Relaxed structures from a DFT study of a free-standing (110) film of 6 cation layers cut from tetragonal (P42/nmc) HfO2; indexed on a 3.6 × 3.6 × 5.2 Å cell, with 1 HCl taken up on each face per 26 Å² cell

They can include metastable forms, forms that only their symmetry keeps from distorting, and reference structures, such as a clean host or a free molecule. Many lattices were held, and may come from another functional. Learned potentials proposed many of the starting structures, and made any amorphous part.

A film (2 Cl, 2 H, 12 Hf and 24 O atoms), relaxed in r2SCAN+rVV10:
40
Lattice="5.0421 0 0 0 5.1571 0 0 0 31.9" pbc="T T F"
Cl 1.69 1.693 7.001
H 4.298 2.422 7.375
O 4.132 2.473 8.324
O 1.763 4.533 8.954
Hf 2.648 1.153 9.174
Hf 0.228 3.585 9.655
O 4.174 0.073 9.899
O 1.273 1.898 10.503
O 3.723 2.402 10.853
O 0.812 4.24 11.566
Hf 4.814 0.86 11.796
Hf 2.323 3.08 12.238
O 3.359 4.817 12.525
O 1.224 1.492 13.19
O 3.808 1.983 13.455
O 1.674 3.813 14.143
Hf 2.718 0.394 14.417
Hf 0.203 2.633 14.863
O 4.183 4.361 15.147
O 1.285 1.041 15.828
O 3.747 1.535 16.072
O 0.849 3.372 16.753
Hf 4.829 5.1 17.037
Hf 2.314 2.182 17.483
O 3.358 3.919 17.757
O 1.224 0.592 18.445
O 3.808 1.084 18.71
O 1.673 2.916 19.375
Hf 2.709 4.652 19.662
Hf 0.218 1.715 20.104
O 4.221 3.493 20.334
O 1.309 0.173 21.047
O 3.76 0.678 21.397
O 0.858 2.502 22.001
Hf 4.804 4.148 22.244
Hf 2.384 1.423 22.726
O 3.269 3.199 22.946
O 0.901 0.103 23.576
H 0.735 0.153 24.525
Cl 3.342 0.883 24.899

A film (2 Cl, 2 H, 12 Hf and 24 O atoms), relaxed in r2SCAN+rVV10:
40
Lattice="5.0421 0 0 0 5.1571 0 0 0 31" pbc="T T F"
Cl 1.442 0.565 7.018
H 0.048 3.731 7.972
O 3.904 4.847 7.972
O 0.739 3.1 8.326
Hf 4.832 1.229 8.774
Hf 2.373 4.204 9.066
O 3.325 2.439 9.361
O 1.209 0.606 10.088
O 3.77 0.162 10.457
O 1.621 3.431 10.967
Hf 2.698 1.742 11.334
Hf 0.208 4.63 11.775
O 4.141 2.933 12.082
O 1.285 1.07 12.732
O 3.758 0.595 13.028
O 0.918 3.86 13.617
Hf 4.834 2.172 13.962
Hf 2.316 5.094 14.407
O 3.436 3.406 14.741
O 1.234 1.524 15.361
O 3.805 1.048 15.639
O 1.602 4.323 16.259
Hf 2.722 2.634 16.593
Hf 0.204 0.399 17.038
O 4.12 3.868 17.383
O 1.28 1.977 17.972
O 3.753 1.502 18.268
O 0.898 4.795 18.918
Hf 4.831 3.098 19.225
Hf 2.341 0.829 19.666
O 3.418 4.298 20.033
O 1.268 2.409 20.543
O 3.829 1.965 20.912
O 1.713 0.132 21.639
Hf 2.665 3.524 21.934
Hf 0.206 1.342 22.226
O 4.299 4.629 22.674
O 1.135 2.881 23.028
H 4.99 3.997 23.029
Cl 3.597 2.007 23.982
